Relaxed point defects in GeSi3 (P-3m1)

Each is one defect in a periodic cell, named by the atoms that it adds and removes. Nearby atoms may have rearranged, and its site needn't be the most stable one. Unless it was free, the lattice is the bulk crystal's, which may come from another functional.

One Ge vacancy (Ge53Si162, charge -2), loosely relaxed in r2SCAN+rVV10:
215
Lattice="11.5869 0 0 5.7934 10.0345 0 0 0 38.3479" pbc="T T T"
Ge 12.132 1.949 0.274
Ge 7.765 9.518 0.273
Ge 3.529 2.034 0.375
Ge 7.759 2.224 0.418
Ge 13.499 5.543 0.39
Ge 5.809 5.596 0.417
Ge 9.7 5.591 0.416
Ge 11.567 8.899 0.396
Ge 15.481 8.922 0.407
Ge 3.86 2.21 2.832
Ge 11.647 2.208 2.757
Ge 13.536 5.564 2.845
Ge 11.605 8.911 2.849
Ge 7.748 8.96 2.755
Ge 7.758 2.233 2.864
Ge 5.82 5.582 2.864
Ge 9.694 5.586 2.864
Ge 15.466 8.912 2.857
Ge 5.81 1.112 3.726
Ge 9.708 1.119 3.718
Ge 3.884 4.444 3.727
Ge 11.612 4.417 3.727
Ge 7.758 4.467 3.738
Ge 5.841 7.826 3.72
Ge 9.643 7.829 3.73
Ge 13.534 7.791 3.738
Ge 1.94 1.102 3.806
Si 5.811 1.108 6.141
Si 9.685 1.112 6.136
Si 11.611 4.449 6.14
Si 3.881 4.453 6.142
Si 7.746 4.455 6.147
Si 5.82 7.806 6.137
Si 9.673 7.805 6.142
Si 13.539 7.799 6.148
Si 1.954 1.111 6.191
Si 3.886 2.226 6.939
Si 7.745 2.219 6.915
Si 11.604 2.226 6.94
Si 5.81 5.572 6.915
Si 9.677 5.57 6.918
Si 13.535 5.565 6.924
Si 7.744 8.91 6.942
Si 11.603 8.912 6.923
Si 15.471 8.914 6.918
Si 3.879 2.225 9.304
Si 7.739 2.222 9.289
Si 11.598 2.224 9.304
Si 5.806 5.568 9.289
Si 9.671 5.568 9.291
Si 13.531 5.565 9.295
Si 7.739 8.908 9.306
Si 11.6 8.913 9.294
Si 15.464 8.914 9.291
Si 1.947 1.11 10.085
Si 5.812 1.109 10.084
Si 9.67 1.11 10.084
Si 3.879 4.457 10.085
Si 7.741 4.455 10.076
Si 11.602 4.456 10.086
Si 5.808 7.798 10.084
Si 9.674 7.798 10.086
Si 13.535 7.799 10.078
Si 7.736 4.456 12.448
Si 13.531 7.801 12.45
Si 1.944 1.112 12.454
Si 5.808 1.112 12.453
Si 9.666 1.111 12.453
Si 3.875 4.458 12.454
Si 11.599 4.458 12.455
Si 5.804 7.8 12.453
Si 9.669 7.8 12.455
Si 3.873 2.225 13.243
Si 7.734 2.226 13.245
Si 11.595 2.225 13.243
Si 5.803 5.569 13.244
Si 9.663 5.568 13.245
Si 13.528 5.57 13.244
Si 7.734 8.914 13.243
Si 11.597 8.914 13.243
Si 15.458 8.914 13.244
Si 3.868 2.226 15.615
Si 7.729 2.227 15.616
Si 11.591 2.226 15.615
Si 5.799 5.57 15.616
Si 9.66 5.571 15.616
Si 13.523 5.572 15.616
Si 7.729 8.916 15.615
Si 11.593 8.916 15.615
Si 15.454 8.916 15.616
Si 1.938 1.114 16.407
Si 5.8 1.113 16.407
Si 9.662 1.114 16.408
Si 3.869 4.458 16.408
Si 7.731 4.458 16.408
Si 11.594 4.459 16.407
Si 5.8 7.803 16.407
Si 9.663 7.804 16.407
Si 13.525 7.804 16.409
Si 1.933 1.115 18.778
Si 5.796 1.116 18.778
Si 9.658 1.116 18.779
Si 3.865 4.46 18.779
Si 7.727 4.46 18.778
Si 11.589 4.46 18.778
Si 5.796 7.805 18.778
Si 9.658 7.805 18.778
Si 13.521 7.805 18.779
Si 3.862 2.228 19.568
Si 7.724 2.229 19.568
Si 11.586 2.229 19.569
Si 5.793 5.573 19.568
Si 9.655 5.574 19.568
Si 13.517 5.573 19.567
Si 7.724 8.918 19.569
Si 11.586 8.918 19.567
Si 15.449 8.918 19.568
Si 3.858 2.23 21.939
Si 7.72 2.23 21.939
Si 11.582 2.23 21.94
Si 5.788 5.575 21.939
Si 9.651 5.574 21.939
Si 13.513 5.575 21.938
Si 7.72 8.919 21.94
Si 11.583 8.92 21.938
Si 15.443 8.919 21.939
Si 1.929 1.117 22.729
Si 5.791 1.117 22.729
Si 9.653 1.117 22.73
Si 3.86 4.463 22.73
Si 7.722 4.462 22.73
Si 11.585 4.463 22.729
Si 5.79 7.807 22.729
Si 9.654 7.806 22.729
Si 13.514 7.806 22.73
Si 1.926 1.118 25.1
Si 5.788 1.117 25.1
Si 9.649 1.117 25.101
Si 3.857 4.464 25.101
Si 7.719 4.463 25.102
Si 11.581 4.464 25.101
Si 5.786 7.807 25.1
Si 9.651 7.807 25.1
Si 13.512 7.807 25.101
Si 3.855 2.232 25.889
Si 7.715 2.231 25.892
Si 11.577 2.231 25.887
Si 5.785 5.575 25.893
Si 9.647 5.576 25.893
Si 13.509 5.576 25.893
Si 7.715 8.918 25.887
Si 11.578 8.92 25.893
Si 15.44 8.92 25.893
Si 3.855 2.232 28.257
Si 7.715 2.229 28.263
Si 11.574 2.231 28.255
Si 5.782 5.576 28.264
Si 9.646 5.576 28.264
Si 13.507 5.574 28.264
Si 7.714 8.92 28.255
Si 11.575 8.92 28.264
Si 15.439 8.92 28.264
Si 1.924 1.119 29.03
Si 7.716 4.462 29.048
Si 5.786 1.117 29.053
Si 9.649 1.117 29.05
Si 3.854 4.462 29.052
Si 11.579 4.461 29.05
Si 5.788 7.809 29.05
Si 9.645 7.809 29.051
Si 13.509 7.807 29.051
Si 1.921 1.115 31.389
Si 5.779 1.117 31.425
Si 9.651 1.115 31.421
Si 3.853 4.452 31.424
Si 7.715 4.461 31.419
Si 11.577 4.451 31.42
Si 5.789 7.811 31.421
Si 9.638 7.809 31.422
Si 13.505 7.802 31.423
Si 3.839 2.22 32.207
Si 7.714 2.227 32.196
Si 11.586 2.218 32.2
Si 5.781 5.576 32.195
Si 9.644 5.573 32.194
Si 13.505 5.567 32.195
Si 7.71 8.934 32.206
Si 11.571 8.917 32.195
Si 15.437 8.916 32.194
Ge 11.678 2.148 34.611
Ge 3.766 2.172 34.626
Ge 7.721 2.224 34.608
Ge 13.497 5.538 34.606
Ge 5.785 5.579 34.607
Ge 9.668 5.582 34.602
Ge 11.551 8.913 34.606
Ge 15.43 8.905 34.604
Ge 7.703 9.044 34.618
Ge 5.761 1.117 35.472
Ge 9.67 1.106 35.473
Ge 3.856 4.424 35.472
Ge 11.566 4.401 35.488
Ge 7.726 4.461 35.468
Ge 5.8 7.819 35.479
Ge 9.6 7.813 35.489
Ge 13.487 7.78 35.454
Ge 1.92 1.113 35.904
Ge 5.689 1.117 37.922
Ge 9.789 1.134 37.92
Ge 11.563 4.284 37.948
Ge 3.837 4.351 37.924
Ge 7.738 4.461 37.917
Ge 13.511 7.783 37.888
Ge 5.903 7.889 37.928
Ge 9.509 7.856 37.95

One Si vacancy (Ge54Si161, charge -2), loosely relaxed in r2SCAN+rVV10:
215
Lattice="11.5869 0 0 5.7934 10.0345 0 0 0 38.3479" pbc="T T T"
Ge 7.745 2.25 0.443
Ge 5.808 5.598 0.447
Ge 9.683 5.599 0.445
Ge 3.845 2.223 0.465
Ge 11.635 2.227 0.543
Ge 13.517 5.579 0.463
Ge 11.593 8.918 0.464
Ge 15.461 8.929 0.456
Ge 7.743 8.972 0.574
Ge 3.546 2.047 2.905
Ge 7.747 2.23 2.886
Ge 5.797 5.611 2.892
Ge 9.677 5.597 2.891
Ge 13.494 5.564 2.916
Ge 11.568 8.898 2.916
Ge 15.485 8.938 2.902
Ge 12.092 2.006 3.015
Ge 7.775 9.548 3.06
Ge 5.684 1.112 3.742
Ge 9.78 1.145 3.746
Ge 11.559 4.329 3.722
Ge 3.819 4.36 3.736
Ge 7.72 4.464 3.743
Ge 5.898 7.908 3.745
Ge 9.517 7.859 3.723
Ge 13.523 7.8 3.777
Ge 1.896 1.077 5.819
Si 3.845 4.422 6.149
Si 11.575 4.426 6.14
Si 9.627 7.8 6.142
Si 5.758 1.112 6.154
Si 9.66 1.116 6.156
Si 7.721 4.457 6.153
Si 5.801 7.802 6.156
Si 13.51 7.794 6.176
Si 3.796 2.185 6.897
Si 7.707 2.215 6.899
Si 11.615 2.195 6.916
Si 13.501 5.549 6.915
Si 5.771 5.563 6.899
Si 9.662 5.571 6.908
Si 7.715 8.945 6.926
Si 11.562 8.908 6.915
Si 15.448 8.914 6.918
Si 3.852 2.221 9.266
Si 7.718 2.223 9.275
Si 11.581 2.222 9.276
Si 5.786 5.568 9.274
Si 9.651 5.569 9.28
Si 13.51 5.564 9.286
Si 7.717 8.913 9.283
Si 11.577 8.914 9.286
Si 15.446 8.916 9.288
Si 1.927 1.11 10.068
Si 5.786 1.115 10.064
Si 9.654 1.115 10.069
Si 3.861 4.45 10.064
Si 7.722 4.457 10.064
Si 11.582 4.45 10.071
Si 5.792 7.8 10.071
Si 9.648 7.801 10.073
Si 13.514 7.8 10.066
Si 1.931 1.114 12.436
Si 5.793 1.113 12.435
Si 9.653 1.114 12.439
Si 3.861 4.459 12.435
Si 7.723 4.458 12.437
Si 11.586 4.46 12.44
Si 5.791 7.802 12.44
Si 9.658 7.802 12.442
Si 13.517 7.802 12.438
Si 3.859 2.227 13.228
Si 7.721 2.226 13.23
Si 11.584 2.227 13.229
Si 5.79 5.571 13.23
Si 9.652 5.571 13.232
Si 13.515 5.571 13.231
Si 7.722 8.917 13.228
Si 11.585 8.917 13.232
Si 15.445 8.917 13.231
Si 3.859 2.228 15.599
Si 7.724 2.229 15.601
Si 11.586 2.229 15.599
Si 5.792 5.574 15.601
Si 9.652 5.572 15.602
Si 13.518 5.574 15.602
Si 7.724 8.918 15.599
Si 11.587 8.92 15.603
Si 15.447 8.918 15.602
Si 1.931 1.115 16.391
Si 5.794 1.118 16.391
Si 9.658 1.116 16.391
Si 3.864 4.46 16.391
Si 7.724 4.46 16.393
Si 11.588 4.461 16.391
Si 5.795 7.807 16.39
Si 9.657 7.806 16.39
Si 13.519 7.806 16.393
Si 1.932 1.117 18.76
Si 5.794 1.118 18.76
Si 9.656 1.116 18.76
Si 3.864 4.462 18.759
Si 7.725 4.462 18.762
Si 11.588 4.463 18.76
Si 5.794 7.807 18.759
Si 9.658 7.806 18.759
Si 13.518 7.806 18.761
Si 3.861 2.23 19.55
Si 7.723 2.229 19.549
Si 11.585 2.23 19.548
Si 5.791 5.575 19.549
Si 9.654 5.574 19.549
Si 13.517 5.573 19.549
Si 7.724 8.919 19.549
Si 11.585 8.92 19.549
Si 15.447 8.918 19.549
Si 3.86 2.228 21.92
Si 7.724 2.228 21.918
Si 11.585 2.229 21.918
Si 5.792 5.573 21.919
Si 9.653 5.573 21.918
Si 13.517 5.572 21.919
Si 7.723 8.917 21.919
Si 11.585 8.919 21.919
Si 15.447 8.918 21.919
Si 1.931 1.115 22.705
Si 5.794 1.117 22.706
Si 9.657 1.116 22.705
Si 3.864 4.461 22.706
Si 7.725 4.461 22.705
Si 11.587 4.462 22.705
Si 5.793 7.806 22.705
Si 9.657 7.805 22.705
Si 13.518 7.805 22.705
Si 1.93 1.115 25.075
Si 5.793 1.116 25.075
Si 9.656 1.115 25.074
Si 3.862 4.46 25.075
Si 7.724 4.46 25.074
Si 11.586 4.46 25.074
Si 5.792 7.805 25.074
Si 9.655 7.805 25.074
Si 13.517 7.805 25.073
Si 3.859 2.228 25.861
Si 7.722 2.228 25.86
Si 11.583 2.228 25.861
Si 5.791 5.573 25.86
Si 9.652 5.573 25.861
Si 13.515 5.573 25.86
Si 7.721 8.917 25.861
Si 11.584 8.918 25.86
Si 15.445 8.918 25.861
Si 3.86 2.228 28.232
Si 7.721 2.228 28.23
Si 11.584 2.227 28.232
Si 5.791 5.571 28.23
Si 9.65 5.571 28.231
Si 13.514 5.573 28.23
Si 7.721 8.917 28.231
Si 11.585 8.916 28.23
Si 15.446 8.917 28.231
Si 1.931 1.115 29.024
Si 5.794 1.114 29.021
Si 9.653 1.114 29.021
Si 3.862 4.462 29.021
Si 7.723 4.459 29.027
Si 11.585 4.461 29.02
Si 5.791 7.803 29.021
Si 9.656 7.804 29.02
Si 13.518 7.805 29.024
Si 1.93 1.113 31.396
Si 5.793 1.113 31.393
Si 9.65 1.113 31.393
Si 3.861 4.461 31.392
Si 7.722 4.458 31.401
Si 11.583 4.459 31.39
Si 5.79 7.801 31.392
Si 9.654 7.802 31.39
Si 13.518 7.805 31.397
Si 3.863 2.23 32.17
Si 7.719 2.225 32.186
Si 11.578 2.228 32.169
Si 5.788 5.571 32.185
Si 9.651 5.573 32.179
Si 13.512 5.57 32.173
Si 7.719 8.911 32.169
Si 11.581 8.916 32.176
Si 15.448 8.918 32.182
Ge 3.874 2.237 34.577
Ge 7.73 2.224 34.603
Ge 11.585 2.238 34.573
Ge 5.788 5.583 34.6
Ge 9.655 5.583 34.591
Ge 13.515 5.577 34.583
Ge 7.727 8.917 34.574
Ge 11.587 8.918 34.586
Ge 15.456 8.924 34.595
Ge 1.937 1.121 35.435
Ge 5.795 1.11 35.49
Ge 9.669 1.118 35.496
Ge 3.856 4.464 35.487
Ge 7.725 4.463 35.476
Ge 11.589 4.465 35.48
Ge 5.802 7.814 35.497
Ge 9.657 7.814 35.489
Ge 13.523 7.807 35.479
Ge 1.923 1.105 37.862
Ge 5.798 1.12 37.948
Ge 11.597 4.429 37.933
Ge 3.868 4.461 37.944
Ge 7.745 4.484 37.925
Ge 9.627 7.844 37.943
Ge 13.527 7.808 37.929
Ge 9.699 1.134 37.954
Ge 5.838 7.846 37.955

One interstitial Ge atom (Ge55Si162, charge +2), relaxed in r2SCAN+rVV10:
217
Lattice="11.5869 0 0 5.7934 10.0345 0 0 0 38.3479" pbc="T T T"
Ge 7.691 2.24 0.449
Ge 11.568 2.346 0.403
Ge 5.793 5.539 0.449
Ge 13.548 5.583 0.449
Ge 7.829 8.845 0.402
Ge 11.615 8.938 0.45
Ge 15.4 8.889 0.407
Ge 3.861 2.23 0.454
Ge 9.65 5.566 0.453
Ge 0.058 0.015 1.675
Ge 3.859 2.229 2.891
Ge 7.686 2.242 2.891
Ge 11.562 2.347 2.941
Ge 5.789 5.535 2.89
Ge 9.646 5.567 2.891
Ge 13.543 5.585 2.891
Ge 7.825 8.842 2.943
Ge 11.612 8.934 2.893
Ge 15.396 8.887 2.933
Ge 1.936 1.119 3.797
Ge 5.778 1.118 3.809
Ge 9.615 1.143 3.803
Ge 3.859 4.448 3.808
Ge 7.729 4.46 3.808
Ge 11.605 4.563 3.848
Ge 5.804 7.755 3.803
Ge 13.475 7.778 3.849
Ge 9.763 7.762 3.85
Si 1.927 1.114 6.216
Si 5.794 1.116 6.213
Si 9.655 1.121 6.217
Si 3.863 4.462 6.212
Si 7.732 4.465 6.212
Si 11.592 4.475 6.245
Si 5.797 7.804 6.217
Si 9.672 7.803 6.246
Si 13.517 7.804 6.246
Si 3.862 2.231 6.98
Si 7.719 2.234 6.983
Si 11.585 2.232 6.982
Si 5.795 5.568 6.983
Si 9.652 5.573 7.007
Si 13.526 5.573 7.008
Si 7.725 8.917 6.982
Si 11.59 8.929 7.009
Si 15.452 8.923 6.982
Si 3.858 2.228 9.352
Si 7.722 2.23 9.352
Si 11.586 2.23 9.354
Si 5.793 5.574 9.353
Si 9.655 5.575 9.37
Si 13.521 5.574 9.371
Si 7.724 8.919 9.353
Si 11.588 8.923 9.371
Si 15.452 8.922 9.353
Si 1.933 1.117 10.135
Si 5.794 1.121 10.138
Si 9.656 1.119 10.133
Si 3.867 4.459 10.138
Si 7.726 4.461 10.137
Si 11.59 4.46 10.14
Si 5.797 7.806 10.133
Si 9.658 7.809 10.14
Si 13.525 7.809 10.139
Si 1.934 1.118 12.502
Si 5.798 1.123 12.505
Si 9.66 1.12 12.501
Si 3.87 4.462 12.504
Si 7.728 4.463 12.503
Si 11.592 4.463 12.506
Si 5.798 7.809 12.501
Si 9.66 7.81 12.506
Si 13.524 7.809 12.505
Si 3.863 2.231 13.283
Si 7.727 2.232 13.283
Si 11.588 2.231 13.283
Si 5.797 5.577 13.283
Si 9.657 5.577 13.282
Si 13.522 5.576 13.282
Si 7.726 8.922 13.282
Si 11.59 8.924 13.282
Si 15.452 8.923 13.282
Si 3.862 2.231 15.65
Si 7.727 2.231 15.65
Si 11.588 2.231 15.65
Si 5.795 5.578 15.65
Si 9.656 5.576 15.649
Si 13.52 5.576 15.649
Si 7.725 8.921 15.649
Si 11.589 8.923 15.649
Si 15.451 8.922 15.649
Si 1.934 1.118 16.431
Si 5.797 1.12 16.431
Si 9.66 1.118 16.431
Si 3.867 4.463 16.43
Si 7.728 4.463 16.43
Si 11.591 4.464 16.429
Si 5.797 7.809 16.432
Si 9.66 7.809 16.429
Si 13.522 7.808 16.429
Si 1.932 1.117 18.798
Si 5.795 1.118 18.798
Si 9.657 1.118 18.799
Si 3.864 4.463 18.798
Si 7.726 4.462 18.797
Si 11.588 4.463 18.797
Si 5.795 7.808 18.799
Si 9.658 7.807 18.797
Si 13.518 7.807 18.797
Si 3.86 2.23 19.575
Si 7.723 2.231 19.576
Si 11.585 2.231 19.576
Si 5.792 5.575 19.576
Si 9.654 5.575 19.576
Si 13.516 5.575 19.576
Si 7.724 8.92 19.576
Si 11.585 8.92 19.576
Si 15.446 8.92 19.575
Si 3.858 2.23 21.942
Si 7.722 2.23 21.943
Si 11.584 2.231 21.942
Si 5.79 5.576 21.942
Si 9.653 5.575 21.942
Si 13.515 5.575 21.942
Si 7.721 8.92 21.942
Si 11.584 8.921 21.943
Si 15.445 8.92 21.941
Si 1.93 1.117 22.721
Si 5.792 1.118 22.72
Si 9.656 1.117 22.719
Si 3.862 4.462 22.72
Si 7.724 4.463 22.719
Si 11.587 4.463 22.721
Si 5.792 7.808 22.719
Si 9.655 7.807 22.719
Si 13.517 7.807 22.72
Si 1.928 1.115 25.087
Si 5.791 1.116 25.087
Si 9.653 1.115 25.086
Si 3.861 4.46 25.087
Si 7.721 4.46 25.086
Si 11.584 4.461 25.088
Si 5.791 7.805 25.086
Si 9.653 7.805 25.087
Si 13.515 7.805 25.088
Si 3.856 2.228 25.865
Si 7.72 2.228 25.866
Si 11.581 2.228 25.865
Si 5.788 5.574 25.867
Si 9.649 5.573 25.866
Si 13.513 5.573 25.866
Si 7.719 8.917 25.866
Si 11.581 8.919 25.866
Si 15.444 8.917 25.866
Si 3.855 2.227 28.232
Si 7.72 2.227 28.233
Si 11.582 2.228 28.232
Si 5.788 5.574 28.234
Si 9.649 5.572 28.234
Si 13.514 5.572 28.233
Si 7.719 8.918 28.233
Si 11.582 8.92 28.233
Si 15.445 8.918 28.234
Si 1.927 1.115 29.016
Si 5.79 1.119 29.012
Si 9.655 1.115 29.015
Si 3.862 4.458 29.013
Si 7.72 4.459 29.012
Si 11.585 4.459 29.011
Si 5.792 7.806 29.015
Si 9.653 7.806 29.01
Si 13.516 7.805 29.011
Si 1.923 1.11 31.385
Si 5.787 1.118 31.38
Si 9.651 1.112 31.384
Si 3.861 4.454 31.38
Si 7.718 4.456 31.38
Si 11.584 4.457 31.379
Si 5.79 7.802 31.385
Si 9.652 7.803 31.378
Si 13.516 7.804 31.379
Si 9.647 5.569 32.139
Si 13.516 5.569 32.138
Si 11.581 8.92 32.138
Si 3.849 2.222 32.153
Si 7.717 2.225 32.153
Si 11.578 2.226 32.153
Si 5.786 5.57 32.153
Si 7.719 8.913 32.154
Si 15.444 8.915 32.155
Ge 9.647 5.568 34.541
Ge 13.527 5.569 34.54
Ge 11.588 8.93 34.539
Ge 3.857 2.228 34.562
Ge 7.712 2.234 34.56
Ge 11.581 2.229 34.563
Ge 5.792 5.564 34.561
Ge 7.725 8.915 34.563
Ge 15.449 8.92 34.564
Ge 1.923 1.11 35.439
Ge 5.788 1.116 35.443
Ge 9.649 1.12 35.436
Ge 3.862 4.457 35.443
Ge 7.727 4.461 35.444
Ge 11.59 4.473 35.411
Ge 5.796 7.799 35.436
Ge 9.671 7.798 35.411
Ge 13.512 7.8 35.412
Ge 11.609 4.563 37.847
Ge 9.767 7.764 37.847
Ge 13.477 7.778 37.849
Ge 1.939 1.12 37.898
Ge 5.78 1.12 37.885
Ge 9.621 1.144 37.89
Ge 3.865 4.447 37.885
Ge 7.733 4.46 37.887
Ge 5.809 7.76 37.89

One interstitial Ge atom (Ge55Si162, charge +1, atomic moments summing to 0.5 μB), relaxed in r2SCAN+rVV10:
217
Lattice="11.5869 0 0 5.7934 10.0345 0 0 0 38.3479" pbc="T T T"
Ge 7.689 2.242 0.448
Ge 11.56 2.367 0.426
Ge 5.793 5.53 0.449
Ge 13.539 5.59 0.447
Ge 7.825 8.826 0.417
Ge 11.612 8.934 0.448
Ge 15.406 8.889 0.411
Ge 3.846 2.218 0.452
Ge 9.664 5.57 0.45
Ge 5.832 10.033 1.686
Ge 3.846 2.213 2.892
Ge 7.69 2.238 2.891
Ge 11.556 2.351 2.917
Ge 5.791 5.523 2.892
Ge 9.662 5.567 2.891
Ge 13.537 5.583 2.892
Ge 7.821 8.815 2.931
Ge 11.613 8.93 2.895
Ge 15.403 8.878 2.938
Ge 1.917 1.098 3.779
Ge 5.777 1.117 3.8
Ge 9.625 1.143 3.793
Ge 3.855 4.438 3.797
Ge 7.741 4.459 3.8
Ge 5.811 7.745 3.799
Ge 13.477 7.778 3.842
Ge 11.609 4.551 3.861
Ge 9.766 7.761 3.855
Si 1.923 1.108 6.201
Si 5.792 1.114 6.207
Si 9.653 1.118 6.21
Si 3.859 4.458 6.205
Si 7.733 4.462 6.208
Si 5.795 7.794 6.216
Si 9.678 7.796 6.248
Si 13.514 7.802 6.241
Si 11.592 4.484 6.253
Si 3.856 2.225 6.974
Si 7.717 2.231 6.98
Si 11.584 2.234 6.973
Si 5.792 5.561 6.981
Si 9.65 5.571 7.015
Si 13.526 5.573 7.012
Si 7.727 8.911 6.974
Si 11.59 8.926 7.011
Si 15.45 8.918 6.979
Si 3.857 2.228 9.346
Si 11.588 2.23 9.346
Si 7.726 8.918 9.345
Si 15.454 8.922 9.349
Si 7.724 2.23 9.35
Si 5.793 5.571 9.35
Si 9.652 5.574 9.375
Si 13.523 5.576 9.372
Si 11.591 8.925 9.372
Si 1.931 1.115 10.131
Si 5.794 1.124 10.138
Si 9.659 1.12 10.131
Si 3.868 4.458 10.138
Si 7.724 4.46 10.139
Si 11.591 4.46 10.139
Si 5.799 7.805 10.13
Si 9.658 7.81 10.138
Si 13.528 7.811 10.141
Si 1.934 1.119 12.498
Si 5.797 1.124 12.504
Si 9.66 1.121 12.498
Si 3.869 4.462 12.503
Si 7.728 4.464 12.503
Si 11.592 4.463 12.504
Si 5.798 7.808 12.498
Si 9.659 7.812 12.503
Si 13.525 7.811 12.504
Si 3.862 2.232 13.283
Si 7.727 2.233 13.282
Si 11.588 2.231 13.281
Si 5.796 5.577 13.282
Si 9.657 5.578 13.28
Si 13.522 5.577 13.28
Si 7.725 8.922 13.281
Si 11.589 8.924 13.28
Si 15.453 8.924 13.28
Si 3.862 2.231 15.649
Si 7.726 2.231 15.648
Si 11.587 2.232 15.647
Si 5.794 5.577 15.648
Si 9.656 5.578 15.646
Si 13.52 5.577 15.646
Si 7.724 8.922 15.647
Si 11.588 8.923 15.646
Si 15.451 8.922 15.646
Si 1.933 1.119 16.43
Si 5.796 1.12 16.43
Si 9.659 1.119 16.43
Si 3.866 4.464 16.429
Si 7.728 4.464 16.429
Si 11.59 4.465 16.428
Si 5.796 7.809 16.431
Si 9.659 7.81 16.428
Si 13.522 7.81 16.428
Si 1.932 1.117 18.797
Si 5.794 1.117 18.797
Si 9.657 1.117 18.797
Si 3.863 4.462 18.796
Si 7.726 4.462 18.796
Si 11.587 4.463 18.795
Si 5.794 7.806 18.797
Si 9.657 7.806 18.795
Si 13.519 7.806 18.795
Si 3.86 2.23 19.575
Si 7.723 2.23 19.576
Si 11.585 2.231 19.576
Si 5.792 5.574 19.576
Si 9.654 5.575 19.576
Si 13.515 5.575 19.576
Si 7.723 8.919 19.576
Si 11.585 8.919 19.575
Si 15.447 8.919 19.575
Si 3.859 2.23 21.941
Si 7.721 2.23 21.942
Si 11.584 2.231 21.942
Si 5.79 5.575 21.942
Si 9.653 5.575 21.942
Si 13.515 5.575 21.942
Si 7.722 8.92 21.942
Si 11.584 8.92 21.941
Si 15.445 8.92 21.941
Si 1.93 1.117 22.721
Si 5.792 1.117 22.721
Si 9.656 1.117 22.72
Si 3.861 4.461 22.721
Si 7.723 4.462 22.721
Si 11.586 4.463 22.722
Si 5.793 7.808 22.721
Si 9.656 7.807 22.721
Si 13.517 7.807 22.721
Si 1.928 1.116 25.087
Si 5.792 1.117 25.087
Si 9.654 1.116 25.086
Si 3.861 4.461 25.087
Si 7.722 4.461 25.088
Si 11.585 4.462 25.089
Si 5.791 7.806 25.087
Si 9.653 7.806 25.088
Si 13.516 7.806 25.088
Si 3.856 2.228 25.865
Si 7.72 2.228 25.866
Si 11.581 2.229 25.867
Si 5.788 5.575 25.867
Si 9.65 5.574 25.868
Si 13.514 5.574 25.867
Si 7.719 8.919 25.867
Si 11.582 8.92 25.867
Si 15.445 8.919 25.866
Si 3.855 2.228 28.231
Si 7.721 2.229 28.232
Si 11.582 2.229 28.234
Si 5.788 5.576 28.233
Si 9.651 5.575 28.235
Si 13.516 5.575 28.234
Si 7.719 8.92 28.233
Si 11.583 8.923 28.233
Si 15.447 8.921 28.233
Si 1.928 1.117 29.018
Si 5.791 1.122 29.013
Si 9.655 1.118 29.018
Si 3.863 4.459 29.013
Si 7.721 4.46 29.011
Si 11.587 4.461 29.013
Si 5.792 7.807 29.018
Si 9.654 7.81 29.012
Si 13.519 7.81 29.01
Si 1.923 1.114 31.387
Si 5.788 1.123 31.381
Si 9.654 1.118 31.388
Si 3.864 4.456 31.379
Si 7.716 4.458 31.376
Si 11.585 4.46 31.379
Si 5.792 7.805 31.388
Si 9.652 7.811 31.378
Si 13.521 7.811 31.376
Si 9.644 5.574 32.126
Si 13.52 5.576 32.132
Si 11.585 8.924 32.137
Si 3.85 2.226 32.161
Si 7.719 2.229 32.159
Si 11.581 2.231 32.163
Si 5.787 5.572 32.158
Si 7.72 8.918 32.164
Si 15.447 8.921 32.161
Ge 9.641 5.573 34.522
Ge 13.531 5.578 34.529
Ge 11.59 8.931 34.537
Ge 3.851 2.225 34.571
Ge 7.718 2.231 34.567
Ge 11.583 2.239 34.574
Ge 5.79 5.566 34.565
Ge 7.725 8.916 34.574
Ge 15.453 8.925 34.571
Ge 5.788 1.116 35.447
Ge 3.858 4.457 35.447
Ge 7.729 4.463 35.445
Ge 11.588 4.495 35.394
Ge 9.677 7.796 35.406
Ge 13.514 7.805 35.417
Ge 1.919 1.111 35.461
Ge 9.654 1.123 35.456
Ge 5.795 7.797 35.45
Ge 11.612 4.562 37.822
Ge 9.763 7.766 37.84
Ge 1.913 1.107 37.926
Ge 5.775 1.121 37.893
Ge 9.632 1.152 37.913
Ge 3.857 4.442 37.895
Ge 7.742 4.464 37.893
Ge 5.812 7.756 37.906
Ge 13.482 7.787 37.857
